Relaxed structures from a DFT study of the reaction SiH4(g) → SiH3* + H* (dissociative adsorption; SiH3 goes to the C atom and H to the Si atom) at an atom of a step's edge and a top atom bonded to it (bare C and bare Si) on otherwise H-covered 4H-SiC(0001) with bilayer steps

They can include metastable forms and reference structures, such as a clean host or a free molecule. Learned potentials proposed many of the starting structures, and made any amorphous part.

A slab (C80H66Si81), relaxed in r2SCAN+rVV10 with the first 96 atoms held:
227
Lattice="12.2996 0 0 0 21.3035 0 0 0 22.5" pbc="T T F"
H 0 1.775 6
H 3.075 1.775 6
H 6.15 1.775 6
H 9.225 1.775 6
H 1.537 4.438 6
H 4.612 4.438 6
H 7.687 4.438 6
H 10.762 4.438 6
H 0 7.101 6
H 3.075 7.101 6
H 6.15 7.101 6
H 9.225 7.101 6
H 1.537 9.764 6
H 4.612 9.764 6
H 7.687 9.764 6
H 10.762 9.764 6
H 0 12.427 6
H 3.075 12.427 6
H 6.15 12.427 6
H 9.225 12.427 6
H 1.537 15.09 6
H 4.612 15.09 6
H 7.687 15.09 6
H 10.762 15.09 6
H 0 17.753 6
H 3.075 17.753 6
H 6.15 17.753 6
H 9.225 17.753 6
H 1.537 20.416 6
H 4.612 20.416 6
H 7.687 20.416 6
H 10.762 20.416 6
C 0 1.775 7.08
C 3.075 1.775 7.08
C 6.15 1.775 7.08
C 9.225 1.775 7.08
C 1.537 4.438 7.08
C 4.612 4.438 7.08
C 7.687 4.438 7.08
C 10.762 4.438 7.08
C 0 7.101 7.08
C 3.075 7.101 7.08
C 6.15 7.101 7.08
C 9.225 7.101 7.08
C 1.537 9.764 7.08
C 4.612 9.764 7.08
C 7.687 9.764 7.08
C 10.762 9.764 7.08
C 0 12.427 7.08
C 3.075 12.427 7.08
C 6.15 12.427 7.08
C 9.225 12.427 7.08
C 1.537 15.09 7.08
C 4.612 15.09 7.08
C 7.687 15.09 7.08
C 10.762 15.09 7.08
C 0 17.753 7.08
C 3.075 17.753 7.08
C 6.15 17.753 7.08
C 9.225 17.753 7.08
C 1.537 20.416 7.08
C 4.612 20.416 7.08
C 7.687 20.416 7.08
C 10.762 20.416 7.08
Si 0 0 7.707
Si 3.075 0 7.707
Si 6.15 0 7.707
Si 9.225 0 7.707
Si 1.537 2.663 7.707
Si 4.612 2.663 7.707
Si 7.687 2.663 7.707
Si 10.762 2.663 7.707
Si 0 5.326 7.707
Si 3.075 5.326 7.707
Si 6.15 5.326 7.707
Si 9.225 5.326 7.707
Si 1.537 7.989 7.707
Si 4.612 7.989 7.707
Si 7.687 7.989 7.707
Si 10.762 7.989 7.707
Si 0 10.652 7.707
Si 3.075 10.652 7.707
Si 6.15 10.652 7.707
Si 9.225 10.652 7.707
Si 1.537 13.315 7.707
Si 4.612 13.315 7.707
Si 7.687 13.315 7.707
Si 10.762 13.315 7.707
Si 0 15.978 7.707
Si 3.075 15.978 7.707
Si 6.15 15.978 7.707
Si 9.225 15.978 7.707
Si 1.537 18.641 7.707
Si 4.612 18.641 7.707
Si 7.687 18.641 7.707
Si 10.762 18.641 7.707
C 0 0.006 9.546
C 3.075 0.007 9.547
C 6.15 0.007 9.547
C 9.225 0.007 9.546
C 1.537 2.649 9.578
C 4.613 2.65 9.579
C 7.687 2.651 9.58
C 10.762 2.65 9.579
C 0 5.297 9.601
C 3.074 5.297 9.6
C 6.15 5.296 9.606
C 9.225 5.298 9.603
C 1.537 7.969 9.602
C 4.609 7.974 9.591
C 7.687 7.967 9.602
C 10.762 7.969 9.604
C 0 10.644 9.609
C 3.073 10.648 9.608
C 6.153 10.647 9.607
C 9.23 10.646 9.609
C 1.537 13.322 9.593
C 4.613 13.319 9.598
C 7.688 13.322 9.592
C 10.763 13.321 9.595
C 0 15.995 9.6
C 3.075 15.995 9.6
C 6.15 15.995 9.6
C 9.225 15.996 9.6
C 1.538 18.677 9.65
C 4.613 18.677 9.65
C 7.687 18.677 9.65
C 10.762 18.677 9.649
Si 0 1.756 10.172
Si 3.074 1.757 10.172
Si 6.149 1.757 10.172
Si 9.225 1.757 10.172
Si 1.538 4.401 10.23
Si 4.608 4.401 10.231
Si 7.689 4.401 10.232
Si 10.764 4.401 10.23
Si 0.004 7.068 10.233
Si 3.078 7.071 10.234
Si 6.138 7.07 10.212
Si 9.227 7.066 10.231
Si 1.543 9.747 10.246
Si 10.767 9.746 10.244
Si 7.689 9.751 10.215
Si 0.003 12.43 10.205
Si 3.075 12.426 10.22
Si 6.15 12.429 10.217
Si 9.224 12.434 10.204
Si 1.538 15.098 10.213
Si 4.612 15.098 10.215
Si 7.687 15.1 10.212
Si 10.763 15.101 10.213
Si 0 17.771 10.244
Si 3.075 17.77 10.244
Si 6.15 17.77 10.244
Si 9.225 17.771 10.244
Si 4.609 9.766 10.292
Si 1.538 20.496 10.256
Si 4.613 20.496 10.257
Si 7.687 20.497 10.256
Si 10.762 20.496 10.256
H 3.057 12.477 11.706
H 6.173 12.477 11.704
H 9.223 12.461 11.698
H 12.298 12.464 11.698
H 1.536 15.094 11.703
H 4.613 15.099 11.705
H 7.689 15.093 11.703
H 10.762 15.094 11.704
H 0 17.737 11.736
H 3.075 17.737 11.736
H 6.151 17.737 11.736
H 9.225 17.737 11.736
C -0.001 1.587 12.048
C 3.075 1.589 12.048
C 6.15 1.59 12.049
C 9.225 1.588 12.048
C 1.535 4.292 12.118
C 4.612 4.297 12.12
C 7.69 4.294 12.122
C 10.763 4.295 12.118
C 0 6.993 12.121
C 3.065 6.991 12.119
C 6.159 6.987 12.14
C 9.227 6.993 12.123
C 1.542 9.636 12.119
C 7.689 9.636 12.112
C 10.762 9.636 12.125
C 4.604 9.657 12.121
Si 1.538 0.52 12.346
Si 4.612 0.52 12.346
Si 7.687 0.52 12.346
Si 10.762 0.517 12.346
Si 6.086 8.809 12.486
H 1.548 10.654 12.534
H 7.648 10.66 12.507
H 10.764 10.652 12.543
Si 0.001 3.362 12.719
Si 3.072 3.364 12.719
Si 6.149 3.365 12.721
Si 9.228 3.362 12.72
Si 1.539 6.088 12.732
Si 4.594 6.09 12.73
Si 7.699 6.082 12.737
Si 10.769 6.086 12.734
Si 3.115 8.802 12.73
Si 9.226 8.767 12.742
Si 0.012 8.771 12.75
H 1.538 21.203 13.698
H 4.613 21.205 13.698
H 7.688 21.204 13.699
H 10.761 21.201 13.698
H 12.297 3.349 14.21
H 3.074 3.351 14.21
H 6.15 3.353 14.212
H 9.228 3.35 14.211
H 1.533 6.089 14.225
H 4.616 6.102 14.225
H 7.695 6.098 14.231
H 10.761 6.096 14.226
H -0.001 8.77 14.242
H 3.081 8.752 14.225
H 9.193 8.781 14.238
H 6.171 8.559 14.339
H 6.907 10.743 15.04
Si 6.252 9.515 15.528
H 4.864 9.734 15.967
H 7.068 8.804 16.533

A slab (C80H66Si81), relaxed in r2SCAN+rVV10 with the first 96 atoms held:
227
Lattice="12.2996 0 0 0 21.3035 0 0 0 22.5" pbc="T T F"
H 0 1.775 6
H 3.075 1.775 6
H 6.15 1.775 6
H 9.225 1.775 6
H 1.537 4.438 6
H 4.612 4.438 6
H 7.687 4.438 6
H 10.762 4.438 6
H 0 7.101 6
H 3.075 7.101 6
H 6.15 7.101 6
H 9.225 7.101 6
H 1.537 9.764 6
H 4.612 9.764 6
H 7.687 9.764 6
H 10.762 9.764 6
H 0 12.427 6
H 3.075 12.427 6
H 6.15 12.427 6
H 9.225 12.427 6
H 1.537 15.09 6
H 4.612 15.09 6
H 7.687 15.09 6
H 10.762 15.09 6
H 0 17.753 6
H 3.075 17.753 6
H 6.15 17.753 6
H 9.225 17.753 6
H 1.537 20.416 6
H 4.612 20.416 6
H 7.687 20.416 6
H 10.762 20.416 6
C 0 1.775 7.08
C 3.075 1.775 7.08
C 6.15 1.775 7.08
C 9.225 1.775 7.08
C 1.537 4.438 7.08
C 4.612 4.438 7.08
C 7.687 4.438 7.08
C 10.762 4.438 7.08
C 0 7.101 7.08
C 3.075 7.101 7.08
C 6.15 7.101 7.08
C 9.225 7.101 7.08
C 1.537 9.764 7.08
C 4.612 9.764 7.08
C 7.687 9.764 7.08
C 10.762 9.764 7.08
C 0 12.427 7.08
C 3.075 12.427 7.08
C 6.15 12.427 7.08
C 9.225 12.427 7.08
C 1.537 15.09 7.08
C 4.612 15.09 7.08
C 7.687 15.09 7.08
C 10.762 15.09 7.08
C 0 17.753 7.08
C 3.075 17.753 7.08
C 6.15 17.753 7.08
C 9.225 17.753 7.08
C 1.537 20.416 7.08
C 4.612 20.416 7.08
C 7.687 20.416 7.08
C 10.762 20.416 7.08
Si 0 0 7.707
Si 3.075 0 7.707
Si 6.15 0 7.707
Si 9.225 0 7.707
Si 1.537 2.663 7.707
Si 4.612 2.663 7.707
Si 7.687 2.663 7.707
Si 10.762 2.663 7.707
Si 0 5.326 7.707
Si 3.075 5.326 7.707
Si 6.15 5.326 7.707
Si 9.225 5.326 7.707
Si 1.537 7.989 7.707
Si 4.612 7.989 7.707
Si 7.687 7.989 7.707
Si 10.762 7.989 7.707
Si 0 10.652 7.707
Si 3.075 10.652 7.707
Si 6.15 10.652 7.707
Si 9.225 10.652 7.707
Si 1.537 13.315 7.707
Si 4.612 13.315 7.707
Si 7.687 13.315 7.707
Si 10.762 13.315 7.707
Si 0 15.978 7.707
Si 3.075 15.978 7.707
Si 6.15 15.978 7.707
Si 9.225 15.978 7.707
Si 1.537 18.641 7.707
Si 4.612 18.641 7.707
Si 7.687 18.641 7.707
Si 10.762 18.641 7.707
C 0 0.006 9.546
C 3.075 0.006 9.546
C 6.15 0.007 9.546
C 9.224 0.007 9.546
C 1.537 2.649 9.578
C 10.762 2.65 9.579
C 4.613 2.65 9.579
C 7.687 2.651 9.579
C 0 5.297 9.601
C 3.074 5.296 9.6
C 6.15 5.296 9.61
C 9.225 5.298 9.603
C 1.537 7.969 9.602
C 4.608 7.976 9.593
C 7.687 7.968 9.605
C 10.761 7.968 9.604
C 0.001 10.644 9.609
C 3.072 10.649 9.608
C 6.154 10.647 9.607
C 9.232 10.647 9.609
C 1.537 13.322 9.593
C 4.613 13.319 9.598
C 7.689 13.323 9.592
C 10.763 13.321 9.596
C 0 15.996 9.6
C 3.075 15.995 9.6
C 6.15 15.995 9.6
C 9.225 15.996 9.6
C 1.538 18.677 9.649
C 4.613 18.677 9.65
C 7.687 18.677 9.65
C 10.762 18.677 9.649
Si 0 1.755 10.172
Si 3.074 1.756 10.172
Si 6.15 1.757 10.173
Si 9.225 1.756 10.172
Si 1.537 4.4 10.23
Si 4.606 4.399 10.233
Si 7.691 4.4 10.235
Si 10.764 4.4 10.231
Si 0.003 7.067 10.234
Si 3.075 7.068 10.235
Si 6.137 7.069 10.211
Si 9.228 7.065 10.235
Si 1.542 9.746 10.247
Si 10.768 9.745 10.246
Si 7.694 9.753 10.211
Si 0.003 12.43 10.206
Si 3.074 12.429 10.22
Si 6.152 12.431 10.217
Si 9.225 12.435 10.206
Si 1.538 15.099 10.213
Si 4.613 15.098 10.216
Si 7.688 15.1 10.214
Si 10.763 15.102 10.213
Si 0 17.771 10.245
Si 3.075 17.77 10.245
Si 6.15 17.771 10.245
Si 9.225 17.772 10.244
Si 4.608 9.772 10.283
Si 1.538 20.495 10.257
Si 4.612 20.496 10.257
Si 7.687 20.496 10.257
Si 10.762 20.496 10.256
H 0 12.464 11.698
H 3.056 12.474 11.706
H 6.179 12.471 11.703
H 9.222 12.46 11.698
H 1.536 15.093 11.704
H 4.614 15.097 11.706
H 7.688 15.091 11.704
H 10.762 15.093 11.704
H 0 17.736 11.737
H 3.075 17.736 11.736
H 6.151 17.736 11.736
H 9.225 17.737 11.736
C -0.001 1.585 12.048
C 3.075 1.587 12.048
C 6.15 1.589 12.049
C 9.225 1.587 12.048
C 1.534 4.29 12.117
C 4.612 4.294 12.119
C 7.69 4.294 12.122
C 10.762 4.294 12.118
C 0 6.993 12.121
C 3.065 6.986 12.119
C 9.226 6.993 12.124
C 1.544 9.634 12.119
C 4.599 9.649 12.121
C 7.692 9.639 12.117
C 10.762 9.636 12.123
C 6.156 6.985 12.164
Si 1.537 0.518 12.346
Si 4.612 0.519 12.347
Si 7.687 0.519 12.347
Si 10.762 0.517 12.346
Si 6.089 8.809 12.416
H 1.556 10.649 12.541
H 7.635 10.658 12.518
H 10.764 10.651 12.545
Si 0 3.36 12.719
Si 3.071 3.362 12.719
Si 6.149 3.363 12.722
Si 9.228 3.36 12.721
Si 1.536 6.084 12.733
Si 4.586 6.083 12.741
Si 7.706 6.077 12.75
Si 10.769 6.085 12.735
Si 3.107 8.788 12.737
Si 0.011 8.771 12.752
Si 9.232 8.766 12.754
H 1.538 21.201 13.698
H 4.613 21.203 13.699
H 7.686 21.204 13.699
H 10.762 21.198 13.697
H 4.7 12.834 13.779
H 3.074 3.35 14.21
H 9.227 3.348 14.212
H 12.297 3.348 14.21
H 6.149 3.353 14.212
H 1.532 6.087 14.224
H 4.595 6.079 14.232
H 7.712 6.078 14.24
H 10.762 6.095 14.227
H 3.072 8.746 14.226
H -0.001 8.77 14.242
H 9.212 8.778 14.243
H 6.377 11.261 14.557
Si 5.109 11.956 14.897
H 4.056 10.958 15.188
H 5.345 12.779 16.11
